Relaxed structures from a DFT study of Ti on Si's site next to interstitial H in Si3N4 (P63/m)

They can include metastable forms, forms that only their symmetry keeps from distorting, and reference structures, such as a clean host or a free molecule. Many lattices were held, and may come from another functional. Learned potentials proposed many of the starting structures, and made any amorphous part.

A supercell with the defect (1 H, 48 N, 35 Si and 1 Ti atoms, charge -1), relaxed in r2SCAN:
85
Lattice="3.8027 -6.5865 -5.8122 3.8027 6.5865 -5.8122 7.6055 0 5.8122" pbc="T T T"
N 6.235 -1.959 -9.433
N 6.567 2.196 -9.44
N 9.934 -0.155 -9.172
Si 5.394 -1.521 -7.986
Si 7.408 2.686 -7.994
Si 10.009 -1.187 -7.886
Si 9.807 1.502 -6.553
Si 7.805 -2.676 -6.521
N 6.227 -1.956 -6.527
N 10.003 -0.219 -6.463
Si 5.192 1.166 -6.54
N 6.597 2.178 -6.54
N 5.117 -4.556 -5.081
Si 3.555 -3.874 -5.087
N 3.777 -2.16 -5.099
N 8.623 -2.173 -5.07
N 11.415 -2.196 -5.064
Si 5.381 -1.509 -5.085
Si 13.013 -1.522 -5.082
N 5.213 0.218 -5.087
N 12.832 0.204 -5.086
N 8.982 1.921 -5.086
Si 7.416 2.66 -5.088
N 7.719 4.333 -5.09
N 4.793 4.43 -5.081
Ti 6.352 5.655 -5.084
Si 10.028 -1.163 -5.042
Si 6.031 -5.082 -3.672
N 11.402 2.173 -3.651
N 7.624 -4.367 -3.607
N 10.404 -4.417 -3.634
Si 7.81 -2.666 -3.627
N 6.229 -1.952 -3.637
N 10.001 -0.212 -3.607
Si 5.184 1.166 -3.633
Si 12.794 1.151 -3.632
Si 9.814 1.505 -3.637
N 3.807 2.2 -3.629
N 6.597 2.174 -3.632
Si 4.026 3.925 -3.634
N 10.06 4.624 -3.626
Si 2.389 -1.174 -2.287
N 5.191 -4.56 -2.176
Si 11.211 -3.903 -2.177
N 3.795 -2.181 -2.216
N 8.628 -2.174 -2.181
N 11.401 -2.182 -2.169
Si 5.388 -1.513 -2.186
Si 10.022 -1.153 -2.172
N 5.22 0.214 -2.181
N 12.822 0.207 -2.177
N 8.988 1.979 -2.187
Si 7.401 2.671 -2.179
Si 9.201 5.066 -2.179
N 4.818 4.378 -2.146
N 7.61 4.383 -2.149
N 2.306 -0.152 -0.994
Si 8.987 -5.434 -0.729
N 7.6 -4.406 -0.731
N 10.369 -4.389 -0.735
Si 7.82 -2.695 -0.743
N 6.26 -1.949 -0.746
N 9.976 -0.187 -0.747
Si 5.183 1.166 -0.73
Si 2.223 1.507 -0.681
Si 9.825 1.54 -0.73
N 3.816 2.212 -0.729
N 6.601 2.164 -0.721
N 11.416 2.201 -0.737
Si 11.636 3.927 -0.718
N 10.037 4.618 -0.731
N 8.621 -2.197 0.709
Si 5.449 -1.532 0.722
Si 9.998 -1.137 0.687
N 5.207 0.196 0.728
H 3.003 0.741 0.73
N 8.995 1.996 0.721
Si 7.407 2.675 0.73
N 9.958 -0.192 2.105
Si 7.819 -2.704 2.168
Si 5.186 1.168 2.187
Si 9.813 1.538 2.194
N 8.627 -2.227 3.603
N 5.228 0.205 3.631
N 8.999 2.043 3.635

A supercell with the defect (1 H, 48 N, 35 Si and 1 Ti atoms, charge -1), relaxed in HSE06:
85
Lattice="3.8027 -6.5865 -5.8122 3.8027 6.5865 -5.8122 7.6055 0 5.8122" pbc="T T T"
N 6.235 -1.961 -9.434
N 6.567 2.195 -9.442
N 9.934 -0.156 -9.176
Si 5.394 -1.522 -7.987
Si 7.405 2.688 -7.995
Si 10.008 -1.186 -7.886
Si 9.807 1.505 -6.552
Si 7.806 -2.678 -6.521
N 6.228 -1.957 -6.528
N 10 -0.217 -6.464
Si 5.191 1.166 -6.54
N 6.596 2.179 -6.541
N 5.119 -4.559 -5.08
Si 3.556 -3.875 -5.088
N 3.778 -2.161 -5.101
N 8.624 -2.175 -5.07
N 11.414 -2.196 -5.065
Si 5.382 -1.51 -5.086
Si 13.013 -1.524 -5.083
N 5.214 0.217 -5.086
N 12.831 0.203 -5.086
N 8.982 1.926 -5.085
Si 7.415 2.664 -5.089
N 7.716 4.338 -5.091
N 4.795 4.432 -5.08
Ti 6.353 5.658 -5.083
Si 10.028 -1.163 -5.042
Si 6.029 -5.08 -3.667
N 11.403 2.173 -3.651
N 7.622 -4.368 -3.607
N 10.401 -4.416 -3.635
Si 7.812 -2.668 -3.626
N 6.23 -1.954 -3.639
N 9.999 -0.211 -3.609
Si 5.184 1.166 -3.632
Si 12.794 1.15 -3.632
Si 9.814 1.507 -3.637
N 3.807 2.2 -3.629
N 6.596 2.175 -3.633
Si 4.027 3.925 -3.634
N 10.06 4.621 -3.626
Si 2.39 -1.172 -2.287
N 5.189 -4.56 -2.174
Si 11.209 -3.902 -2.179
N 3.795 -2.181 -2.219
N 8.629 -2.174 -2.18
N 11.401 -2.182 -2.17
Si 5.388 -1.515 -2.187
Si 10.024 -1.152 -2.173
N 5.222 0.213 -2.181
N 12.822 0.207 -2.176
N 8.987 1.98 -2.186
Si 7.399 2.673 -2.179
Si 9.2 5.064 -2.18
N 4.818 4.378 -2.145
N 7.609 4.384 -2.148
N 2.305 -0.154 -0.988
Si 8.987 -5.435 -0.729
N 7.601 -4.406 -0.73
N 10.369 -4.39 -0.736
Si 7.821 -2.696 -0.742
N 6.26 -1.953 -0.747
N 9.979 -0.186 -0.747
Si 5.181 1.165 -0.729
Si 2.221 1.507 -0.684
Si 9.825 1.542 -0.729
N 3.815 2.21 -0.728
N 6.599 2.165 -0.722
N 11.417 2.202 -0.736
Si 11.637 3.927 -0.716
N 10.037 4.616 -0.732
N 8.622 -2.195 0.71
Si 5.45 -1.534 0.721
Si 10.001 -1.137 0.687
N 5.21 0.195 0.729
H 3.011 0.735 0.731
N 8.994 1.995 0.722
Si 7.404 2.676 0.729
N 9.961 -0.19 2.105
Si 7.82 -2.705 2.169
Si 5.184 1.166 2.187
Si 9.814 1.54 2.194
N 8.627 -2.225 3.604
N 5.228 0.204 3.632
N 8.997 2.042 3.635

A supercell with the defect (1 H, 48 N, 35 Si and 1 Ti atoms, charge -1), relaxed in PBEsol:
85
Lattice="3.8027 -6.5865 -5.8122 3.8027 6.5865 -5.8122 7.6055 0 5.8122" pbc="T T T"
N 6.25 -1.969 -9.434
N 6.55 2.193 -9.44
N 9.947 -0.144 -9.177
Si 5.401 -1.54 -7.987
Si 7.389 2.687 -7.995
Si 10.024 -1.179 -7.885
Si 9.8 1.515 -6.556
Si 7.821 -2.677 -6.52
N 6.238 -1.964 -6.527
N 10.012 -0.206 -6.463
Si 5.18 1.151 -6.541
N 6.582 2.171 -6.542
N 5.104 -4.542 -5.081
Si 3.533 -3.869 -5.087
N 3.775 -2.158 -5.1
N 8.639 -2.172 -5.071
N 11.416 -2.199 -5.063
Si 5.386 -1.525 -5.085
Si 13.021 -1.54 -5.081
N 5.206 0.203 -5.087
N 12.826 0.188 -5.087
N 8.97 1.926 -5.088
Si 7.397 2.658 -5.088
N 7.711 4.329 -5.089
N 4.825 4.444 -5.08
Si 10.04 -1.152 -5.04
Si 6.021 -5.067 -3.674
N 11.401 2.173 -3.653
N 7.621 -4.365 -3.604
N 10.389 -4.428 -3.635
Si 7.826 -2.666 -3.627
N 6.239 -1.961 -3.638
N 10.007 -0.198 -3.607
Si 12.782 1.136 -3.632
Si 5.172 1.152 -3.632
Si 9.807 1.52 -3.639
N 3.808 2.204 -3.631
N 6.583 2.166 -3.631
Si 4.05 3.927 -3.636
N 10.07 4.615 -3.626
Si 2.4 -1.162 -2.289
N 5.181 -4.55 -2.18
Si 11.192 -3.903 -2.178
N 3.795 -2.183 -2.218
N 8.642 -2.17 -2.181
N 11.4 -2.184 -2.17
Si 5.393 -1.53 -2.185
Si 10.033 -1.139 -2.171
N 5.212 0.199 -2.182
N 12.814 0.191 -2.177
N 8.981 1.991 -2.188
Si 7.384 2.669 -2.178
Si 9.209 5.048 -2.177
N 4.835 4.379 -2.146
N 7.613 4.379 -2.145
N 2.313 -0.141 -0.987
Si 8.975 -5.449 -0.729
N 7.598 -4.406 -0.731
N 10.351 -4.391 -0.736
Si 7.835 -2.698 -0.743
N 6.269 -1.957 -0.744
N 9.982 -0.169 -0.748
Si 5.166 1.151 -0.731
Si 2.212 1.523 -0.679
Si 9.821 1.56 -0.73
N 3.813 2.213 -0.733
N 6.587 2.153 -0.72
N 11.419 2.205 -0.736
Si 11.661 3.929 -0.714
N 10.052 4.607 -0.729
N 8.636 -2.194 0.709
Si 5.449 -1.551 0.723
Si 10.006 -1.121 0.685
Ti 2.574 -0.912 0.728
N 5.177 0.178 0.728
H 3.017 0.771 0.73
N 8.988 2.01 0.722
Si 7.39 2.675 0.73
N 9.961 -0.175 2.106
Si 7.836 -2.707 2.167
Si 5.169 1.153 2.188
Si 9.808 1.557 2.197
N 8.642 -2.225 3.603
N 5.223 0.189 3.632
N 8.99 2.057 3.638

A supercell with the defect (1 H, 48 N, 35 Si and 1 Ti atoms, charge -1), relaxed in RPBE:
85
Lattice="3.8027 -6.5865 -5.8122 3.8027 6.5865 -5.8122 7.6055 0 5.8122" pbc="T T T"
N 6.25 -1.964 -9.433
N 6.556 2.191 -9.44
N 9.921 -0.145 -9.175
Si 5.401 -1.536 -7.986
Si 7.393 2.688 -7.994
Si 10.017 -1.179 -7.885
Si 9.8 1.513 -6.557
Si 7.819 -2.677 -6.52
N 6.24 -1.959 -6.527
N 10.006 -0.208 -6.464
Si 5.184 1.153 -6.541
N 6.587 2.169 -6.542
N 5.106 -4.541 -5.081
Si 3.536 -3.869 -5.087
N 3.776 -2.157 -5.099
N 8.635 -2.171 -5.071
N 11.416 -2.197 -5.064
Si 5.387 -1.521 -5.084
Si 13.022 -1.536 -5.082
N 5.211 0.206 -5.087
N 12.834 0.191 -5.087
N 8.97 1.921 -5.088
Si 7.401 2.656 -5.088
N 7.718 4.327 -5.09
N 4.817 4.437 -5.081
Si 10.037 -1.153 -5.041
Si 6.022 -5.068 -3.675
N 11.402 2.171 -3.654
N 7.623 -4.366 -3.602
Si 7.824 -2.666 -3.626
N 6.24 -1.956 -3.637
N 10.001 -0.201 -3.607
Si 12.787 1.137 -3.632
Si 5.175 1.153 -3.632
Si 9.807 1.516 -3.639
N 3.808 2.201 -3.631
N 6.586 2.165 -3.632
Si 4.045 3.925 -3.636
Si 2.393 -1.163 -2.288
N 5.184 -4.546 -2.179
Si 11.196 -3.903 -2.178
N 3.793 -2.179 -2.214
N 8.639 -2.169 -2.181
N 11.401 -2.183 -2.169
Si 5.394 -1.527 -2.185
Si 10.03 -1.141 -2.171
N 5.216 0.201 -2.181
N 12.82 0.194 -2.177
N 8.98 1.988 -2.188
Si 7.387 2.67 -2.179
Si 9.209 5.052 -2.179
N 4.832 4.377 -2.146
N 7.611 4.382 -2.15
N 2.285 -0.142 -0.989
Si 8.979 -5.447 -0.729
N 7.599 -4.407 -0.73
N 10.357 -4.394 -0.736
Si 7.834 -2.698 -0.743
N 6.273 -1.952 -0.745
N 9.974 -0.172 -0.747
Si 5.172 1.153 -0.73
Si 2.213 1.521 -0.678
Si 9.82 1.556 -0.73
N 3.814 2.211 -0.733
N 6.593 2.152 -0.721
N 11.418 2.202 -0.737
Si 11.656 3.926 -0.715
N 10.051 4.611 -0.73
N 8.633 -2.194 0.709
Si 5.454 -1.548 0.723
Si 10.003 -1.123 0.686
Ti 2.567 -0.917 0.728
N 5.192 0.181 0.728
H 3.01 0.769 0.73
N 8.989 2.007 0.722
Si 7.393 2.674 0.729
N 9.952 -0.177 2.106
Si 7.834 -2.708 2.167
N 6.271 -1.966 2.187
Si 5.175 1.155 2.187
Si 9.807 1.554 2.197
N 6.593 2.157 2.178
N 8.64 -2.229 3.603
N 5.228 0.191 3.632
N 8.994 2.06 3.638
